Relaxed structures from a DFT study of the Si adatom on Si-terminated MnP-type PdSi(011)

They can include metastable forms and reference structures, such as a clean host or a free molecule. Learned potentials proposed many of the starting structures, and made any amorphous part.

A slab (Pd48Si57), relaxed in r2SCAN with the first 40 atoms held:
105
Lattice="11.1664 -7.0347 0 11.1664 7.0347 0 0 0 24" pbc="T T F"
Si 12.976 -5.885 6.5
Si 6.565 -2.368 6.5
Si 12.149 -2.368 6.5
Si 17.732 -2.368 6.5
Si 7.393 1.149 6.5
Si 12.976 1.149 6.5
Si 18.559 1.149 6.5
Si 12.149 4.667 6.5
Si 9.357 -4.267 7.569
Si 14.94 -4.267 7.569
Si 4.601 -0.75 7.569
Si 10.184 -0.75 7.569
Si 15.767 -0.75 7.569
Si 9.357 2.768 7.569
Si 14.94 2.768 7.569
Si 10.184 6.285 7.569
Pd 11.183 -5.674 8.361
Pd 8.358 -2.157 8.361
Pd 13.942 -2.157 8.361
Pd 5.6 1.361 8.361
Pd 11.183 1.361 8.361
Pd 16.766 1.361 8.361
Pd 8.358 4.878 8.361
Pd 13.942 4.878 8.361
Pd 5.567 -2.786 8.715
Pd 11.15 -2.786 8.715
Pd 16.733 -2.786 8.715
Pd 2.808 0.731 8.715
Pd 8.391 0.731 8.715
Pd 13.974 0.731 8.715
Pd 19.558 0.731 8.715
Pd 11.15 4.248 8.715
Si 7.393 -4.193 9.507
Si 12.976 -4.193 9.507
Si 6.566 -0.676 9.507
Si 12.149 -0.676 9.507
Si 17.732 -0.676 9.507
Si 7.393 2.841 9.507
Si 12.976 2.841 9.507
Si 12.149 6.359 9.507
Si 10.173 -6.195 10.578
Si 9.37 -2.676 10.583
Si 14.939 -2.692 10.584
Si 4.593 0.84 10.585
Si 10.185 0.832 10.584
Si 15.759 0.836 10.58
Si 9.369 4.363 10.59
Si 14.952 4.362 10.578
Pd 11.196 -4.101 11.399
Pd 2.766 -0.587 11.405
Pd 8.355 -0.585 11.381
Pd 13.92 -0.592 11.369
Pd 19.505 -0.58 11.378
Pd 5.619 2.936 11.37
Pd 11.202 2.93 11.371
Pd 16.775 2.932 11.383
Pd 8.4 -4.719 11.691
Pd 13.998 -4.739 11.725
Pd 5.555 -1.205 11.69
Pd 11.134 -1.217 11.725
Pd 16.709 -1.205 11.697
Pd 8.418 2.313 11.696
Pd 13.992 2.304 11.693
Pd 11.135 5.825 11.708
Si 12.156 -6.138 12.47
Si 7.371 -2.611 12.478
Si 12.957 -2.619 12.491
Si 6.594 0.903 12.467
Si 12.169 0.895 12.487
Si 17.738 0.903 12.477
Si 7.377 4.42 12.475
Si 12.969 4.399 12.476
Si 10.162 -4.695 13.662
Si 3.776 -1.177 13.686
Si 9.368 -1.188 13.691
Si 14.941 -1.164 13.666
Si 4.609 2.342 13.654
Si 10.187 2.331 13.668
Si 15.755 2.348 13.682
Si 9.354 5.851 13.669
Pd 5.645 -2.593 14.287
Pd 16.815 -2.587 14.287
Pd 2.762 0.942 14.334
Pd 8.324 0.918 14.287
Pd 13.891 0.946 14.309
Pd 19.45 0.928 14.273
Pd 11.233 4.439 14.3
Pd 11.219 -2.605 14.37
Pd 11.151 -6.815 14.528
Pd 8.357 -3.307 14.535
Pd 13.974 -3.278 14.546
Pd 5.616 0.211 14.522
Pd 16.74 0.224 14.542
Pd 8.368 3.726 14.533
Pd 11.176 0.214 14.554
Pd 13.956 3.757 14.592
Si 12.118 -4.681 15.339
Si 18.591 -1.178 15.331
Si 6.531 2.329 15.336
Si 7.429 -1.192 15.356
Si 13.02 -1.169 15.353
Si 12.108 2.342 15.355
Si 17.694 2.34 15.363
Si 12.974 5.846 15.369
Si 1.644 0.659 16.761

A slab (Pd48Si57), relaxed in r2SCAN with the first 40 atoms held:
105
Lattice="11.1664 -7.0347 0 11.1664 7.0347 0 0 0 24" pbc="T T F"
Si 12.976 -5.885 6.5
Si 6.565 -2.368 6.5
Si 12.149 -2.368 6.5
Si 17.732 -2.368 6.5
Si 7.393 1.149 6.5
Si 12.976 1.149 6.5
Si 18.559 1.149 6.5
Si 12.149 4.667 6.5
Si 9.357 -4.267 7.569
Si 14.94 -4.267 7.569
Si 4.601 -0.75 7.569
Si 10.184 -0.75 7.569
Si 15.767 -0.75 7.569
Si 9.357 2.768 7.569
Si 14.94 2.768 7.569
Si 10.184 6.285 7.569
Pd 11.183 -5.674 8.361
Pd 8.358 -2.157 8.361
Pd 13.942 -2.157 8.361
Pd 5.6 1.361 8.361
Pd 11.183 1.361 8.361
Pd 16.766 1.361 8.361
Pd 8.358 4.878 8.361
Pd 13.942 4.878 8.361
Pd 5.567 -2.786 8.715
Pd 11.15 -2.786 8.715
Pd 16.733 -2.786 8.715
Pd 2.808 0.731 8.715
Pd 8.391 0.731 8.715
Pd 13.974 0.731 8.715
Pd 19.558 0.731 8.715
Pd 11.15 4.248 8.715
Si 7.393 -4.193 9.507
Si 12.976 -4.193 9.507
Si 6.566 -0.676 9.507
Si 12.149 -0.676 9.507
Si 17.732 -0.676 9.507
Si 7.393 2.841 9.507
Si 12.976 2.841 9.507
Si 12.149 6.359 9.507
Si 10.165 -6.207 10.578
Si 9.355 -2.683 10.584
Si 14.952 -2.695 10.56
Si 4.59 0.832 10.585
Si 10.182 0.841 10.59
Si 15.773 0.833 10.582
Si 9.361 4.35 10.593
Si 14.95 4.35 10.586
Pd 11.187 -4.116 11.35
Pd 13.914 -0.58 11.34
Pd 2.763 -0.589 11.388
Pd 8.339 -0.583 11.359
Pd 19.504 -0.596 11.376
Pd 5.618 2.917 11.367
Pd 11.201 2.929 11.399
Pd 16.781 2.924 11.38
Pd 8.403 -4.726 11.71
Pd 13.993 -4.716 11.709
Pd 5.551 -1.207 11.709
Pd 11.119 -1.216 11.71
Pd 16.712 -1.229 11.713
Pd 8.41 2.316 11.706
Pd 13.994 2.308 11.713
Pd 11.136 5.829 11.701
Si 12.16 -6.131 12.478
Si 7.379 -2.614 12.48
Si 12.92 -2.635 12.482
Si 6.599 0.896 12.489
Si 12.162 0.89 12.494
Si 17.744 0.888 12.531
Si 7.37 4.415 12.513
Si 12.965 4.417 12.495
Si 14.931 -1.194 13.507
Si 9.38 5.853 13.642
Si 10.198 -4.683 13.669
Si 3.793 -1.187 13.684
Si 9.379 -1.177 13.652
Si 4.621 2.325 13.667
Si 10.188 2.334 13.7
Si 15.786 2.339 13.677
Pd 5.661 -2.594 14.314
Pd 2.738 0.916 14.275
Pd 8.324 0.926 14.306
Pd 13.936 0.909 14.276
Pd 19.49 0.919 14.305
Pd 11.249 4.441 14.293
Pd 11.24 -2.589 14.363
Pd 16.778 -2.573 14.382
Pd 11.179 -6.81 14.546
Pd 8.387 -3.29 14.543
Pd 13.972 -3.313 14.52
Pd 5.604 0.211 14.553
Pd 11.174 0.223 14.577
Pd 8.371 3.744 14.563
Pd 13.973 3.734 14.555
Pd 16.764 0.207 14.707
Si 12.146 -4.691 15.346
Si 12.153 2.324 15.345
Si 17.733 2.334 15.33
Si 7.451 -1.175 15.353
Si 12.968 -1.167 15.426
Si 6.544 2.338 15.356
Si 13.014 5.859 15.355
Si 18.735 -1.162 15.458
Si 15.23 -1.205 16.022

A slab (Pd48Si57), relaxed in r2SCAN with the first 40 atoms held:
105
Lattice="11.1664 -7.0347 0 11.1664 7.0347 0 0 0 24" pbc="T T F"
Si 12.976 -5.885 6.5
Si 6.565 -2.368 6.5
Si 12.149 -2.368 6.5
Si 17.732 -2.368 6.5
Si 7.393 1.149 6.5
Si 12.976 1.149 6.5
Si 18.559 1.149 6.5
Si 12.149 4.667 6.5
Si 9.357 -4.267 7.569
Si 14.94 -4.267 7.569
Si 4.601 -0.75 7.569
Si 10.184 -0.75 7.569
Si 15.767 -0.75 7.569
Si 9.357 2.768 7.569
Si 14.94 2.768 7.569
Si 10.184 6.285 7.569
Pd 11.183 -5.674 8.361
Pd 8.358 -2.157 8.361
Pd 13.942 -2.157 8.361
Pd 5.6 1.361 8.361
Pd 11.183 1.361 8.361
Pd 16.766 1.361 8.361
Pd 8.358 4.878 8.361
Pd 13.942 4.878 8.361
Pd 5.567 -2.786 8.715
Pd 11.15 -2.786 8.715
Pd 16.733 -2.786 8.715
Pd 2.808 0.731 8.715
Pd 8.391 0.731 8.715
Pd 13.974 0.731 8.715
Pd 19.558 0.731 8.715
Pd 11.15 4.248 8.715
Si 7.393 -4.193 9.507
Si 12.976 -4.193 9.507
Si 6.566 -0.676 9.507
Si 12.149 -0.676 9.507
Si 17.732 -0.676 9.507
Si 7.393 2.841 9.507
Si 12.976 2.841 9.507
Si 12.149 6.359 9.507
Si 10.185 -6.201 10.584
Si 9.369 -2.67 10.59
Si 14.952 -2.671 10.579
Si 4.592 0.838 10.581
Si 10.173 0.841 10.578
Si 15.759 0.841 10.585
Si 14.939 4.345 10.584
Si 9.369 4.36 10.583
Pd 11.202 -4.104 11.372
Pd 2.753 -0.59 11.369
Pd 8.338 -0.578 11.378
Pd 13.932 -0.585 11.406
Pd 19.521 -0.584 11.382
Pd 5.608 2.934 11.384
Pd 11.196 2.936 11.4
Pd 16.785 2.937 11.371
Pd 8.418 -4.72 11.697
Pd 13.992 -4.729 11.694
Pd 5.543 -1.204 11.697
Pd 11.135 -1.208 11.708
Pd 16.722 -1.204 11.691
Pd 8.4 2.318 11.691
Pd 13.998 2.298 11.725
Pd 11.134 5.82 11.726
Si 12.169 -6.137 12.488
Si 7.377 -2.613 12.475
Si 12.969 -2.634 12.476
Si 6.572 0.905 12.478
Si 12.156 0.899 12.471
Si 17.761 0.904 12.468
Si 7.371 4.425 12.479
Si 12.957 4.417 12.492
Si 10.187 -4.701 13.669
Si 3.774 -1.161 13.667
Si 9.353 -1.18 13.67
Si 14.942 -1.174 13.687
Si 10.162 2.343 13.663
Si 15.776 2.345 13.655
Si 4.589 2.352 13.682
Si 9.368 5.85 13.692
Pd 5.649 -2.584 14.288
Pd 11.233 -2.593 14.3
Pd 16.811 -2.589 14.288
Pd 2.725 0.949 14.31
Pd 8.284 0.931 14.274
Pd 13.928 0.945 14.334
Pd 19.49 0.921 14.289
Pd 11.219 4.433 14.371
Pd 8.368 -3.305 14.534
Pd 5.573 0.227 14.543
Pd 11.15 0.223 14.529
Pd 16.783 0.214 14.524
Pd 8.357 3.731 14.537
Pd 13.974 3.759 14.546
Pd 11.176 -6.817 14.555
Pd 13.955 -3.275 14.592
Si 7.424 -1.175 15.332
Si 17.697 2.332 15.337
Si 12.118 2.357 15.339
Si 12.107 -4.689 15.355
Si 1.853 -1.166 15.354
Si 12.974 -1.186 15.369
Si 18.596 -1.189 15.358
Si 6.527 2.343 15.364
Si 12.811 0.663 16.761
